Relaxed point defects in CsDy5S8 (C2/m)

Each is one defect in a periodic cell, named by the atoms that it adds and removes. Nearby atoms may have rearranged, and its site needn't be the most stable one. Unless it was free, the lattice is the bulk crystal's, which may come from another functional.

One interstitial Se atom (Cs4Dy20S32Se, charge -2), loosely relaxed in r2SCAN+rVV10:
57
Lattice="-10.1297 -5.9594 -0.104 -7.793 1.9865 -9.3866 2.3367 -7.9458 -9.2826" pbc="T T T"
Dy -10.278 -9.84 -17.193
S -14.689 -10.03 -15.909
S -7.89 -5.921 -15.391
S -10.553 -7.947 -15.087
Dy -13.315 -7.941 -14.819
Dy -3.333 -5.988 -14.531
Dy -6.606 -7.92 -14.092
Dy -6.56 -3.97 -14.042
Dy -9.784 -9.909 -13.476
Dy -9.803 -5.961 -13.469
S -12.414 -9.882 -12.86
S -15.404 -7.944 -12.854
S -12.432 -6.001 -12.853
S -5.4 -9.924 -12.697
S -2.337 -7.979 -12.653
S -5.307 -5.948 -12.714
S -8.673 -11.98 -12.25
S -8.573 -7.932 -12.159
S -8.675 -3.91 -12.238
Dy -13.408 -7.953 -11
Dy -13.206 -4.087 -11.015
Dy -3.012 -5.863 -10.935
Dy -3.643 -9.941 -10.64
S -14.581 -2.395 -9.777
S -4.389 -7.537 -9.692
Cs -17.627 -4.047 -9.594
S -14.363 -6.004 -9.531
Cs -7.372 -5.834 -9.506
S -11.191 -7.957 -9.417
S -4.224 -3.962 -9.45
S -1.272 -9.954 -9.303
S -11.218 -3.899 -9.283
Cs -8.091 -9.942 -9.234
S -1.05 -6.018 -9.169
Cs -8.294 -1.939 -9.199
Se -4.651 -9.91 -8
Dy -12.187 -5.956 -7.967
Dy -2.416 -8.042 -7.815
Dy -2.093 -3.98 -7.848
S -6.926 -7.843 -6.513
S -6.821 -3.928 -6.522
S -6.816 -0.048 -6.528
S -10.207 -5.982 -6.088
S -13.207 -3.992 -6.11
S -10.212 -2.026 -6.124
S -3.094 -5.949 -6.01
S -0.068 -3.959 -5.992
S -3.079 -1.992 -6.047
Dy -5.68 -5.936 -5.24
Dy -5.63 -1.992 -5.153
Dy -8.93 -3.991 -4.772
Dy -8.898 -7.953 -4.719
Dy -12.247 -5.975 -4.277
Dy -2.115 -3.966 -4.179
S -7.653 -5.966 -3.403
S -4.674 -3.951 -3.357
S -0.929 -1.992 -2.883

One interstitial Se atom (Cs4Dy20S32Se), loosely relaxed in r2SCAN+rVV10:
57
Lattice="-10.1297 -5.9594 -0.104 -7.793 1.9865 -9.3866 2.3367 -7.9458 -9.2826" pbc="T T T"
Dy -9.954 -9.722 -17.104
S -14.618 -9.928 -15.915
S -10.876 -7.87 -15.314
S -7.94 -5.93 -15.304
Dy -13.476 -7.928 -14.623
Dy -3.29 -5.944 -14.516
Dy -6.604 -3.942 -14.072
Dy -6.623 -7.882 -13.964
Dy -9.913 -9.893 -13.484
Dy -9.928 -5.818 -13.34
S -15.474 -7.937 -12.763
S -12.595 -5.98 -12.815
S -12.491 -9.916 -12.74
S -5.338 -5.898 -12.666
S -5.373 -9.902 -12.638
S -2.352 -7.918 -12.622
S -8.731 -11.901 -12.255
S -8.574 -3.804 -12.277
S -8.732 -7.895 -12.213
Dy -13.643 -3.982 -10.98
Dy -13.413 -7.933 -10.914
Dy -3.345 -9.898 -10.801
Dy -3.319 -5.945 -10.812
S -11.158 -4.792 -10.463
Cs -7.326 -1.82 -9.514
Cs -7.853 -9.915 -9.355
S -11.195 -8.052 -9.388
S -4.374 -7.913 -9.359
S -14.396 -5.944 -9.399
Cs -7.543 -5.929 -9.439
S -4.338 -3.951 -9.381
S -14.391 -2 -9.43
S -1.163 -9.819 -9.246
Cs 1.997 -7.921 -9.158
S -1.137 -5.946 -9.237
Se -10.329 -3.624 -8.748
Dy -12.03 -5.896 -8.073
Dy -2.198 -7.869 -7.76
Dy -2.153 -3.942 -7.805
S -6.868 -7.923 -6.507
S -6.851 -3.927 -6.48
S -6.874 0.031 -6.46
S -13.187 -3.931 -6.168
S -10.182 -5.973 -6.059
S -0.086 -3.941 -6.01
S -10.223 -1.912 -6.031
S -3.081 -1.927 -6.044
S -3.103 -5.915 -5.945
Dy -5.69 -5.933 -5.227
Dy -5.652 -1.953 -5.2
Dy -8.965 -7.953 -4.731
Dy -8.974 -3.922 -4.748
Dy -12.254 -5.913 -4.317
Dy -2.12 -3.898 -4.137
S -7.757 -5.925 -3.403
S -4.714 -3.939 -3.335
S -0.94 -1.917 -2.873

One interstitial Se atom (Cs4Dy20S32Se, charge +2), loosely relaxed in r2SCAN+rVV10:
57
Lattice="-10.1297 -5.9594 -0.104 -7.793 1.9865 -9.3866 2.3367 -7.9458 -9.2826" pbc="T T T"
S -8.796 -7.932 -18.689
S -12.075 -9.77 -18.573
S -14.594 -9.872 -16.007
S -7.797 -5.977 -15.352
S -10.741 -7.943 -15.329
Dy -13.352 -7.937 -14.599
Dy -3.299 -5.951 -14.524
Dy -6.64 -3.915 -14.069
Dy -6.567 -7.949 -13.943
Dy -9.878 -9.927 -13.518
Dy -9.86 -5.952 -13.497
S -15.487 -7.911 -12.854
S -12.482 -9.943 -12.714
S -12.468 -5.957 -12.721
S -5.359 -5.878 -12.72
S -5.312 -9.95 -12.596
S -2.347 -7.91 -12.617
S -8.709 -11.943 -12.271
S -8.67 -3.936 -12.278
S -8.692 -7.94 -12.226
Dy -13.479 -4.058 -11.006
Dy -3.132 -9.93 -10.92
Dy -13.569 -7.954 -10.938
Dy -3.45 -5.932 -10.864
S -14.522 -5.919 -9.485
Cs -8.659 -9.969 -9.427
S -11.404 -7.947 -9.382
S -11.325 -3.952 -9.443
S -4.459 -3.998 -9.398
Cs -7.643 -1.974 -9.446
S -1.303 -5.966 -9.314
Cs -8.025 -5.944 -9.308
S -4.321 -8.146 -9.218
Se -5.524 -10.015 -8.226
Dy -12.306 -5.933 -7.929
Dy -12.012 -1.961 -7.874
Dy -1.954 -7.97 -7.763
Dy -2.298 -3.971 -7.806
S -6.813 -7.997 -6.598
S -6.837 -3.987 -6.482
S -6.843 0.018 -6.478
S -10.205 -5.931 -6.148
S -0.131 -3.978 -6.067
S -13.197 -3.929 -6.125
S -3.082 -5.998 -6.003
S -10.116 -1.987 -6.04
S -3.124 -1.973 -6.007
Dy -5.655 -5.98 -5.252
Dy -5.692 -1.983 -5.225
Dy -8.989 -7.957 -4.833
Dy -8.927 -3.99 -4.704
Dy -12.232 -5.951 -4.284
Dy -2.115 -3.971 -4.16
S -7.696 -6.014 -3.417
S -4.692 -4.009 -3.337
S -0.902 -1.984 -2.935
Cs -10.02 -5.973 -0.187

One interstitial Se atom (Cs4Dy20S32Se, charge -1, atomic moments summing to 0.7 μB), loosely relaxed in r2SCAN+rVV10:
57
Lattice="-10.1297 -5.9594 -0.104 -7.793 1.9865 -9.3866 2.3367 -7.9458 -9.2826" pbc="T T T"
S -14.675 -10.022 -15.906
S -7.875 -5.929 -15.396
S -10.633 -7.941 -15.155
Dy -13.356 -7.94 -14.822
Dy -3.324 -5.994 -14.528
Dy -6.602 -7.921 -14.072
Dy -6.567 -3.969 -14.033
Dy -9.807 -9.915 -13.493
Dy -9.813 -5.958 -13.482
S -15.397 -7.942 -12.869
S -12.427 -9.894 -12.848
S -12.432 -5.997 -12.842
S -5.397 -9.926 -12.684
S -5.304 -5.95 -12.689
S -2.344 -7.974 -12.62
S -8.686 -11.967 -12.255
S -8.603 -7.938 -12.187
S -8.673 -3.919 -12.246
Dy -13.419 -7.954 -10.994
Dy -13.228 -4.101 -11.009
Dy -3.073 -5.852 -10.915
Dy -3.569 -9.939 -10.697
S -14.529 -2.398 -9.657
Cs -17.653 -4.042 -9.588
S -4.351 -7.549 -9.527
S -14.372 -6.007 -9.523
Cs -7.451 -5.861 -9.482
S -11.212 -7.95 -9.41
S -4.26 -3.95 -9.439
Cs -8.178 -9.938 -9.268
S -1.23 -9.949 -9.312
S -11.188 -3.91 -9.306
S -1.044 -6 -9.198
Cs -8.178 -1.952 -9.231
Se -4.794 -9.931 -8.223
Dy -12.19 -5.95 -7.962
Dy -12.49 -1.923 -7.928
Dy -2.268 -8.002 -7.828
Dy -2.115 -3.974 -7.847
S -6.902 -7.85 -6.514
S -6.825 -3.932 -6.508
S -6.822 -0.046 -6.518
S -10.204 -5.981 -6.089
S -13.204 -3.984 -6.11
S -10.207 -2.011 -6.127
S -3.078 -5.952 -6.006
S -0.076 -3.966 -5.986
S -3.074 -1.991 -6.042
Dy -5.663 -5.933 -5.237
Dy -5.628 -1.989 -5.164
Dy -8.937 -3.993 -4.764
Dy -8.91 -7.949 -4.723
Dy -12.246 -5.976 -4.267
Dy -2.111 -3.96 -4.162
S -7.646 -5.963 -3.392
S -4.679 -3.951 -3.337
S -0.914 -1.99 -2.879

One interstitial Se atom (Cs4Dy20S32Se, charge +1, atomic moments summing to 0.7 μB), loosely relaxed in r2SCAN+rVV10:
57
Lattice="-10.1297 -5.9594 -0.104 -7.793 1.9865 -9.3866 2.3367 -7.9458 -9.2826" pbc="T T T"
Dy -10.003 -9.719 -17.062
S -14.622 -9.917 -15.909
S -10.878 -7.857 -15.322
S -7.908 -5.932 -15.327
Dy -13.48 -7.913 -14.63
Dy -3.313 -5.938 -14.51
Dy -6.603 -3.93 -14.067
Dy -6.617 -7.885 -13.965
Dy -9.911 -9.887 -13.459
Dy -9.904 -5.849 -13.416
S -15.49 -7.9 -12.782
S -12.553 -5.949 -12.797
S -12.498 -9.9 -12.744
S -5.348 -5.89 -12.661
S -5.366 -9.898 -12.623
S -2.353 -7.921 -12.62
S -8.622 -3.826 -12.276
S -8.723 -11.888 -12.232
S -8.73 -7.888 -12.214
Dy -13.648 -3.98 -11.004
Dy -13.448 -7.941 -10.941
Dy -3.324 -9.917 -10.797
Dy -3.315 -5.949 -10.82
S -11.085 -4.838 -10.351
Cs -7.483 -5.939 -9.461
Cs -7.355 -1.825 -9.511
Cs -7.848 -9.907 -9.35
S -11.235 -7.96 -9.393
S -4.33 -7.929 -9.357
S -14.442 -5.929 -9.438
S -4.33 -3.948 -9.381
S -14.39 -2.021 -9.435
S -1.116 -5.932 -9.27
S -1.127 -9.894 -9.239
Cs 2.045 -7.928 -9.168
Se -10.321 -3.683 -8.685
Dy -12.234 -5.98 -7.937
Dy -2.145 -7.873 -7.792
Dy -2.136 -3.953 -7.829
S -6.857 -7.904 -6.521
S -6.865 -3.919 -6.472
S -6.873 0.027 -6.462
S -10.215 -5.916 -6.102
S -13.205 -3.934 -6.148
S -3.088 -5.912 -5.99
S -0.084 -3.935 -6.029
S -10.234 -1.917 -6.032
S -3.09 -1.935 -6.034
Dy -5.673 -5.921 -5.245
Dy -5.668 -1.949 -5.192
Dy -8.963 -7.93 -4.783
Dy -8.97 -3.907 -4.716
Dy -12.255 -5.894 -4.262
Dy -2.111 -3.901 -4.156
S -7.752 -5.927 -3.417
S -4.695 -3.962 -3.324
S -0.922 -1.918 -2.899
